Relaxed point defects in Mg3HgS4 (P-43m)

Each is one defect in a periodic cell, named by the atoms that it adds and removes. Nearby atoms may have rearranged, and its site needn't be the most stable one. Unless it was free, the lattice is the bulk crystal's, which may come from another functional.

O in place of one S atom (Hg6Mg18OS23, charge +2), loosely relaxed in r2SCAN:
48
Lattice="-5.7237 -5.7237 5.7237 -5.7237 5.7237 5.7237 -5.7237 0 -11.4475" pbc="T T T"
S -7.278 -1.518 -9.876
S -7.309 1.458 -7.167
S -10.021 -1.567 -7.032
Hg -5.63 0.078 -5.804
Mg -8.699 2.853 -5.666
Mg -8.68 -2.787 -5.391
S -6.981 -1.482 -4.299
S -10.035 1.438 -4.163
O -9.575 -3.503 -3.496
Mg -8.439 -0.028 -3.058
Mg -11.702 -3.012 -2.983
Mg -2.923 0.08 -2.943
Mg -14.345 -0.011 -2.802
Mg -11.497 2.846 -2.765
S -9.579 -2.253 -2.251
S -7.234 1.454 -1.558
S -9.953 4.371 -1.617
S -4.145 -1.419 -1.457
S -13.1 1.548 -1.338
Hg -5.724 0.014 -0.052
Mg -8.561 2.952 -0.146
Mg -8.367 -3.023 -0.049
Hg -11.743 0.371 0.395
S -9.986 -4.114 1.401
S -7.185 -1.503 1.427
S -9.833 1.503 1.409
S -13.117 -1.359 1.515
S -4.274 1.428 1.51
S -7.258 4.257 1.463
Mg -11.526 -2.792 2.813
Mg -8.56 -0.059 2.841
Mg -5.794 2.812 2.804
Mg -5.721 -2.856 2.88
Mg -14.374 0.342 2.915
Mg -11.261 2.904 2.882
Mg -2.989 -0.065 2.965
S -7.253 -4.213 4.243
S -9.963 -1.532 4.19
S -12.672 1.425 4.216
S -7.266 1.483 4.239
S -4.312 4.197 4.24
Hg -6.175 5.345 5.4
Mg -8.676 -2.886 5.748
Hg -5.796 0.052 5.704
Hg -11.328 -0.138 5.797
Mg -8.645 2.81 5.765
S -7.276 -1.48 7.193
S -9.983 1.452 7.265

O in place of one S atom (Hg6Mg18OS23, charge -2), loosely relaxed in r2SCAN:
48
Lattice="-5.7237 -5.7237 5.7237 -5.7237 5.7237 5.7237 -5.7237 0 -11.4475" pbc="T T T"
Mg -8.579 -0.082 -8.58
S -7.158 1.502 -7.311
S -9.954 -1.572 -7.132
Hg -5.817 -0.056 -5.801
Mg -8.597 2.872 -5.805
Hg -11.066 -5.27 -5.464
Mg -8.851 -3.121 -5.404
S -7.233 -1.489 -4.282
S -9.989 1.495 -4.262
S -12.842 -1.571 -4.241
O -9.437 -3.727 -3.658
Mg -11.146 -3.065 -3.05
Mg -5.784 -2.879 -2.89
Mg -8.61 -0.013 -2.901
Mg -2.945 0.029 -2.937
Mg -11.544 2.875 -2.879
Mg -14.282 -0.094 -2.843
S -9.975 4.306 -1.598
S -4.271 -1.511 -1.535
S -9.985 -1.45 -1.479
S -7.233 1.497 -1.526
S -7.188 -4.255 -1.441
S -13.031 1.506 -1.416
Hg -11.512 -0.029 -0.063
Mg -8.648 2.895 -0.082
Mg -8.603 -2.852 -0.026
Hg -5.718 0.001 -0.048
S -10.072 -4.211 1.402
S -9.993 1.493 1.439
S -7.27 4.216 1.446
S -7.2 -1.474 1.457
S -13.052 -1.394 1.487
S -4.258 1.438 1.467
Mg -14.494 0.311 2.71
Mg -11.515 -2.796 2.811
Mg -8.622 -0.01 2.826
Mg -5.749 2.843 2.832
Mg -5.747 -2.907 2.889
S -7.359 -4.206 4.091
S -4.239 4.141 4.136
S -9.998 -1.482 4.235
S -7.243 1.452 4.217
Mg -8.566 -2.901 5.694
Hg -5.733 -0.036 5.693
Mg -8.594 2.864 5.725
Hg -11.456 0.006 5.757
S -9.943 1.443 7.221
S -7.258 4.208 7.181

O in place of one S atom (Hg12Mg36OS47), relaxed in r2SCAN:
96
Lattice="5.7237 11.4475 5.7237 5.7237 5.7237 -11.4475 -5.7237 11.4475 -5.7237" pbc="T T T"
Mg 0.027 14.299 -14.292
S 1.492 15.77 -13.016
Mg 2.828 14.352 -11.491
Mg 2.853 20.014 -11.466
Mg 2.864 8.591 -11.422
Hg 0.01 11.451 -11.439
Hg -0.019 17.148 -11.445
S 4.336 9.866 -9.958
S 1.494 12.925 -9.955
S 4.229 15.686 -9.983
S 1.477 18.635 -9.966
S 4.235 21.392 -9.974
S -1.491 15.667 -9.946
Mg 5.982 8.336 -8.823
Mg 2.864 5.733 -8.564
Mg 2.918 11.388 -8.619
Mg -2.841 11.456 -8.585
Mg 5.718 14.301 -8.609
Mg 2.844 17.147 -8.586
Mg -0.009 20.004 -8.586
Mg 5.719 20.016 -8.591
Mg 2.857 22.875 -8.593
Mg -0.04 14.266 -8.534
S 4.332 7.206 -7.296
S 7.204 9.88 -7.282
S 1.503 9.943 -7.216
S 4.248 12.909 -7.229
S 1.467 15.664 -7.197
S 7.205 15.681 -7.211
S 4.226 18.642 -7.213
S 1.479 21.392 -7.209
S 7.209 21.393 -7.204
S 4.241 24.37 -7.218
S -1.571 12.931 -7.12
Mg 2.917 8.542 -5.766
Hg 5.739 11.372 -5.8
Hg 0.01 5.728 -5.715
Mg -2.844 8.576 -5.699
Hg 0.004 11.425 -5.747
Mg 2.865 14.281 -5.736
Mg 8.577 14.292 -5.73
Hg -0.073 17.096 -5.712
Hg 5.713 17.165 -5.729
Mg 2.848 20.011 -5.718
Mg 2.867 25.748 -5.724
Mg -3.096 14.06 -5.468
S 4.253 9.941 -4.259
S 1.484 12.912 -4.251
S 7.201 12.895 -4.268
S 1.494 7.201 -4.232
S -1.566 10.046 -4.235
O -4.153 13.003 -4.157
S -1.556 15.605 -4.247
S 4.24 15.669 -4.247
S 9.984 15.693 -4.225
S 1.457 18.619 -4.248
S 7.205 18.64 -4.238
S 4.237 21.4 -4.24
Mg -3.096 11.688 -3.1
Mg 0.026 2.867 -2.861
Mg -0.043 8.628 -2.898
Mg 2.864 11.424 -2.884
Mg -0.017 14.29 -2.875
Mg 5.73 14.288 -2.877
Mg -2.871 17.141 -2.874
Mg 2.856 17.152 -2.869
Mg -0.007 20.016 -2.873
Mg 5.725 20.025 -2.858
Mg 2.829 5.665 -2.808
S -1.558 12.92 -1.56
S -1.498 7.219 -1.499
S 4.22 7.185 -1.479
S 1.467 9.962 -1.499
S 4.235 12.919 -1.499
S 1.475 15.668 -1.492
S 7.209 15.676 -1.488
S -1.491 18.644 -1.493
S 4.231 18.646 -1.485
S 1.499 21.416 -1.466
S 1.492 4.141 -1.39
Hg -0.07 11.459 -0.074
Hg -0.024 5.714 -0.027
Mg 2.84 8.577 -0.009
Hg 5.72 11.44 -0.015
Mg 2.858 14.292 -0.006
Hg -0.007 17.153 -0.01
S 1.473 7.189 1.471
S 4.237 9.957 1.478
S 1.461 12.907 1.46
S 7.209 12.916 1.479
S 4.245 15.669 1.483
S 1.482 18.636 1.48
Mg 2.848 11.438 2.846
Mg 2.865 17.156 2.863
S 4.253 12.939 4.252
Hg 5.654 11.371 5.653

O in place of one S atom (Hg12Mg36OS47, charge -1, atomic moments summing to 0.7 μB), relaxed in r2SCAN:
96
Lattice="5.7237 11.4475 5.7237 5.7237 5.7237 -11.4475 -5.7237 11.4475 -5.7237" pbc="T T T"
O 1.778 18.944 -15.383
Mg 2.669 17.449 -14.495
Mg -0.007 14.335 -14.324
Mg 2.86 22.873 -14.307
S 1.499 15.769 -13.009
S 4.232 12.941 -12.934
S 4.215 18.658 -12.949
S 4.231 24.368 -12.937
Mg 2.826 14.351 -11.487
Hg -0.016 17.153 -11.467
Hg 5.684 17.184 -11.482
Mg 2.899 8.561 -11.448
Hg 0.008 11.45 -11.44
Mg -2.857 14.307 -11.446
Mg 2.863 20.03 -11.448
Hg 5.724 22.91 -11.445
S 7.199 12.917 -9.967
S 4.228 15.681 -9.974
S 1.477 18.643 -9.96
S 7.192 18.64 -9.975
S 4.247 21.406 -9.958
S 7.217 24.372 -9.951
S 4.332 9.873 -9.943
S 1.495 12.932 -9.948
S -1.485 15.678 -9.947
Mg 6.009 8.389 -8.769
Mg 2.896 5.707 -8.598
Mg -0.003 8.583 -8.577
Mg -2.876 11.429 -8.55
Mg 2.912 11.392 -8.615
Mg 5.714 14.298 -8.596
Mg 2.851 17.156 -8.583
Mg 8.587 17.167 -8.581
Mg -0.007 20.018 -8.583
Mg 5.731 20.024 -8.577
Mg 2.865 22.892 -8.584
Mg 8.59 22.88 -8.579
Mg -0.044 14.268 -8.534
S 4.324 7.22 -7.288
S 7.21 9.935 -7.221
S 1.496 9.955 -7.205
S 4.234 12.914 -7.216
S 1.471 15.668 -7.205
S 7.193 15.673 -7.212
S 4.232 18.647 -7.203
S 9.936 18.651 -7.232
S 1.479 21.406 -7.205
S 7.214 21.401 -7.19
S 4.249 24.378 -7.206
S -1.571 12.942 -7.119
Mg 2.909 8.547 -5.761
Hg 5.737 11.41 -5.756
Hg 0.006 5.727 -5.714
Mg -2.879 8.61 -5.726
Hg -0.024 11.429 -5.736
Mg 2.859 14.294 -5.724
Mg 8.588 14.307 -5.715
Hg -0.039 17.128 -5.707
Hg 5.742 17.174 -5.717
Mg 2.856 20.029 -5.712
Hg -5.516 11.634 -5.527
Mg -3.055 14.109 -5.434
S 1.474 18.63 -4.251
S 1.495 7.21 -4.223
S 4.239 9.948 -4.247
S -1.568 10.045 -4.22
S 1.48 12.919 -4.24
S 7.196 12.91 -4.244
S -1.505 15.656 -4.235
S 4.239 15.683 -4.241
S 9.939 15.656 -4.235
S 7.211 18.655 -4.227
S 4.242 21.414 -4.235
Mg -0.046 8.628 -2.893
Mg 2.859 11.434 -2.868
Mg -0.009 14.306 -2.855
Mg 5.732 14.307 -2.864
Mg 2.859 17.168 -2.855
Mg 0.003 20.028 -2.86
Mg -0.006 2.837 -2.823
Mg 2.828 5.669 -2.809
S 4.226 7.19 -1.485
S 1.469 9.957 -1.491
S 4.241 12.925 -1.489
S 1.485 15.681 -1.473
S 7.212 15.691 -1.479
S 4.239 18.653 -1.472
S 1.49 21.372 -1.513
S 1.5 4.148 -1.389
Hg -0.017 5.7 -0.015
Mg 2.846 8.574 -0.005
Hg 5.727 11.451 0.02
Mg 2.866 14.3 0.011
S 4.231 9.95 1.472
S 7.217 12.93 1.491
S 4.254 15.678 1.492
